Relaxed structures from a DFT study of PH3 adsorbed on bare Si0.5Ge0.5(100), with buckled dimers (p(2×2))

They can include metastable forms and reference structures, such as a clean host or a free molecule. Learned potentials proposed many of the starting structures, and made any amorphous part.

A slab (Ge28H19PSi28), relaxed in r2SCAN+rVV10 with the first 32 atoms held:
76
Lattice="11.0667 0 0 0 11.0667 0 0 0 27" pbc="T T F"
H 3.598 0.842 5.015
H 9.121 0.841 5.006
H 4.704 1.916 5.021
H 10.257 1.954 5.036
H 0.807 3.582 5.037
H 6.372 3.599 5.017
H 1.93 4.685 5.029
H 7.483 4.721 5.046
H 9.133 6.326 5.044
H 3.584 6.371 5
H 4.724 7.489 5.036
H 10.237 7.505 5.044
H 0.831 9.102 5.049
H 6.342 9.119 5.042
H 1.928 10.234 5.017
H 7.467 10.225 5.018
Ge 2.767 0 5.959
Ge 8.3 0 5.959
Si 0 2.767 5.959
Ge 5.533 2.767 5.959
Ge 2.767 5.533 5.959
Si 8.3 5.533 5.959
Si 0 8.3 5.959
Si 5.533 8.3 5.959
Si 1.383 1.383 7.343
Ge 6.917 1.383 7.343
Si 4.15 4.15 7.343
Ge 9.683 4.15 7.343
Si 1.383 6.917 7.343
Si 6.917 6.917 7.343
Ge 4.15 9.683 7.343
Ge 9.683 9.683 7.343
Si 2.711 2.824 8.671
Si 0.045 5.521 8.704
Ge 5.542 5.527 8.718
Ge 2.768 8.257 8.743
Si 8.243 8.322 8.687
Si 5.541 11.061 8.718
Ge 0.004 0.032 8.762
Ge 8.348 2.72 8.79
Ge 4.109 1.417 9.982
Si 6.96 4.165 10.048
Ge 9.654 6.921 9.976
Si 1.423 9.695 10.048
Si 1.35 4.134 10.139
Si 9.73 1.375 10.242
Ge 4.176 6.894 10.232
Ge 6.887 9.677 10.176
Si 2.782 11.057 11.35
Ge 5.567 2.792 11.378
Si 8.292 5.551 11.36
Ge 0.002 8.323 11.384
Si 0.048 2.748 11.586
Ge 2.737 5.463 11.627
Si 5.533 8.299 11.644
Ge 8.342 11.043 11.651
Si 1.508 1.316 12.85
Si 4.02 9.716 12.829
Ge 9.588 4.156 12.883
Si 7.019 6.878 12.859
Ge 6.923 1.519 12.951
Ge 4.079 3.947 13.039
Ge 1.419 7.037 13.002
Si 9.65 9.505 12.981
Si 6.191 4.823 13.628
Si 0.66 10.342 13.597
Si 10.367 6.252 13.682
Si 4.918 0.555 13.875
Ge 7.859 3.266 14.512
Ge 8.663 7.813 14.472
Ge 2.378 8.834 14.458
Ge 3.121 2.175 14.562
H 6.68 9.751 15.72
P 5.691 10.755 15.845
H 6.318 0.605 16.711
H 4.752 10.141 16.697

A slab (Ge28H19PSi28), relaxed in r2SCAN+rVV10 with the first 32 atoms held:
76
Lattice="11.0667 0 0 0 11.0667 0 0 0 27" pbc="T T F"
H 3.598 0.842 5.015
H 9.121 0.841 5.006
H 4.704 1.916 5.021
H 10.257 1.954 5.036
H 0.807 3.582 5.037
H 6.372 3.599 5.017
H 1.93 4.685 5.029
H 7.483 4.721 5.046
H 9.133 6.326 5.044
H 3.584 6.371 5
H 4.724 7.489 5.036
H 10.237 7.505 5.044
H 0.831 9.102 5.049
H 6.342 9.119 5.042
H 1.928 10.234 5.017
H 7.467 10.225 5.018
Ge 2.767 0 5.959
Ge 8.3 0 5.959
Si 0 2.767 5.959
Ge 5.533 2.767 5.959
Ge 2.767 5.533 5.959
Si 8.3 5.533 5.959
Si 0 8.3 5.959
Si 5.533 8.3 5.959
Si 1.383 1.383 7.343
Ge 6.917 1.383 7.343
Si 4.15 4.15 7.343
Ge 9.683 4.15 7.343
Si 1.383 6.917 7.343
Si 6.917 6.917 7.343
Ge 4.15 9.683 7.343
Ge 9.683 9.683 7.343
Si 2.712 2.826 8.675
Si 0.042 5.517 8.697
Ge 5.543 5.52 8.725
Ge 2.771 8.258 8.74
Si 8.243 8.321 8.689
Si 5.542 11.06 8.716
Ge 0.006 0.033 8.763
Ge 8.348 2.721 8.789
Ge 4.093 1.393 9.981
Ge 9.641 6.895 9.968
Si 1.406 9.671 10.047
Si 6.946 4.138 10.06
Si 1.356 4.15 10.14
Si 9.733 1.386 10.239
Ge 4.186 6.909 10.231
Ge 6.889 9.687 10.178
Si 2.753 11.054 11.35
Ge 5.527 2.773 11.4
Si 8.267 5.541 11.362
Ge 11.028 8.307 11.362
Si 0.046 2.772 11.579
Ge 2.72 5.517 11.627
Ge 8.345 11.058 11.649
Si 5.532 8.321 11.651
Si 1.518 1.346 12.817
Ge 9.614 4.205 12.874
Si 7.04 6.92 12.869
Si 9.694 9.516 12.919
Si 4.033 9.746 12.862
Ge 6.974 1.526 13.024
Ge 4.09 4.023 13.031
Ge 1.438 7.118 13.009
Si 4.841 0.714 13.633
Si 10.386 6.318 13.646
Si 6.206 4.881 13.666
Si 0.575 10.499 13.835
Ge 3.129 2.225 14.493
Ge 7.896 3.322 14.524
Ge 8.695 7.867 14.462
Ge 2.391 8.885 14.539
H 9.874 1.279 15.706
P 10.873 0.283 15.816
H 0.754 0.91 16.647
H 10.27 10.429 16.692

A slab (Ge28H19PSi28), relaxed in r2SCAN+rVV10 with the first 32 atoms held:
76
Lattice="11.0667 0 0 0 11.0667 0 0 0 27" pbc="T T F"
H 3.598 0.842 5.015
H 9.121 0.841 5.006
H 4.704 1.916 5.021
H 10.257 1.954 5.036
H 0.807 3.582 5.037
H 6.372 3.599 5.017
H 1.93 4.685 5.029
H 7.483 4.721 5.046
H 9.133 6.326 5.044
H 3.584 6.371 5
H 4.724 7.489 5.036
H 10.237 7.505 5.044
H 0.831 9.102 5.049
H 6.342 9.119 5.042
H 1.928 10.234 5.017
H 7.467 10.225 5.018
Ge 2.767 0 5.959
Ge 8.3 0 5.959
Si 0 2.767 5.959
Ge 5.533 2.767 5.959
Ge 2.767 5.533 5.959
Si 8.3 5.533 5.959
Si 0 8.3 5.959
Si 5.533 8.3 5.959
Si 1.383 1.383 7.343
Ge 6.917 1.383 7.343
Si 4.15 4.15 7.343
Ge 9.683 4.15 7.343
Si 1.383 6.917 7.343
Si 6.917 6.917 7.343
Ge 4.15 9.683 7.343
Ge 9.683 9.683 7.343
Si 2.711 2.824 8.671
Si 0.044 5.521 8.703
Ge 5.543 5.527 8.718
Ge 2.769 8.256 8.743
Si 8.243 8.321 8.687
Si 5.54 11.061 8.718
Ge 0.004 0.032 8.762
Ge 8.348 2.72 8.79
Ge 4.109 1.417 9.982
Si 6.961 4.165 10.048
Ge 9.653 6.921 9.976
Si 1.423 9.695 10.048
Si 1.349 4.134 10.139
Si 9.731 1.375 10.242
Ge 4.176 6.894 10.232
Ge 6.886 9.677 10.176
Ge 5.567 2.791 11.379
Si 8.292 5.551 11.36
Ge 0.002 8.322 11.384
Si 2.782 11.056 11.351
Si 0.048 2.748 11.586
Ge 2.737 5.462 11.627
Si 5.533 8.299 11.644
Ge 8.342 11.042 11.651
Si 4.019 9.715 12.83
Si 1.507 1.316 12.851
Ge 9.588 4.155 12.884
Si 7.019 6.879 12.86
Ge 6.923 1.517 12.952
Ge 4.079 3.947 13.039
Ge 1.418 7.036 13.001
Si 9.651 9.504 12.98
Si 6.192 4.823 13.629
Si 0.66 10.342 13.597
Si 10.366 6.251 13.682
Si 4.918 0.554 13.876
Ge 7.858 3.265 14.513
Ge 8.664 7.813 14.473
Ge 2.377 8.832 14.458
Ge 3.121 2.175 14.563
H 6.679 9.746 15.717
P 5.686 10.747 15.845
H 6.304 0.59 16.724
H 4.745 10.12 16.685

A slab (Ge28H19PSi28), relaxed in r2SCAN+rVV10 with the first 32 atoms held:
76
Lattice="11.0667 0 0 0 11.0667 0 0 0 27" pbc="T T F"
H 3.598 0.842 5.015
H 9.121 0.841 5.006
H 4.704 1.916 5.021
H 10.257 1.954 5.036
H 0.807 3.582 5.037
H 6.372 3.599 5.017
H 1.93 4.685 5.029
H 7.483 4.721 5.046
H 9.133 6.326 5.044
H 3.584 6.371 5
H 4.724 7.489 5.036
H 10.237 7.505 5.044
H 0.831 9.102 5.049
H 6.342 9.119 5.042
H 1.928 10.234 5.017
H 7.467 10.225 5.018
Ge 2.767 0 5.959
Ge 8.3 0 5.959
Si 0 2.767 5.959
Ge 5.533 2.767 5.959
Ge 2.767 5.533 5.959
Si 8.3 5.533 5.959
Si 0 8.3 5.959
Si 5.533 8.3 5.959
Si 1.383 1.383 7.343
Ge 6.917 1.383 7.343
Si 4.15 4.15 7.343
Ge 9.683 4.15 7.343
Si 1.383 6.917 7.343
Si 6.917 6.917 7.343
Ge 4.15 9.683 7.343
Ge 9.683 9.683 7.343
Si 2.711 2.825 8.675
Si 0.044 5.523 8.701
Ge 5.543 5.518 8.723
Ge 2.77 8.259 8.742
Si 8.244 8.323 8.689
Si 5.541 11.052 8.712
Ge 0.005 0.034 8.766
Ge 8.35 2.72 8.787
Ge 4.09 1.381 9.972
Ge 9.637 6.901 9.974
Si 1.352 4.148 10.14
Si 6.941 4.13 10.056
Si 1.407 9.675 10.052
Si 9.735 1.389 10.242
Ge 4.186 6.909 10.228
Ge 6.897 9.693 10.179
Si 8.263 5.542 11.349
Ge 5.509 2.756 11.374
Ge 11.039 8.318 11.385
Si 2.752 11.049 11.364
Si 0.034 2.781 11.588
Ge 2.732 5.5 11.619
Si 5.546 8.316 11.643
Ge 8.337 0.012 11.658
Si 7.055 6.904 12.835
Si 1.508 1.37 12.854
Ge 9.587 4.208 12.883
Si 4.058 9.742 12.852
Ge 6.973 1.565 13.028
Ge 4.131 3.991 12.957
Ge 1.438 7.08 13.007
Si 9.665 9.546 12.979
Si 4.854 0.72 13.627
Si 0.667 10.401 13.624
Si 10.374 6.311 13.65
Si 6.129 4.99 13.875
Ge 3.157 2.243 14.5
Ge 8.675 7.855 14.459
Ge 2.392 8.881 14.477
Ge 7.898 3.329 14.586
H 4.372 6.872 15.71
P 5.354 5.861 15.841
H 4.715 4.95 16.705
H 6.289 6.472 16.699
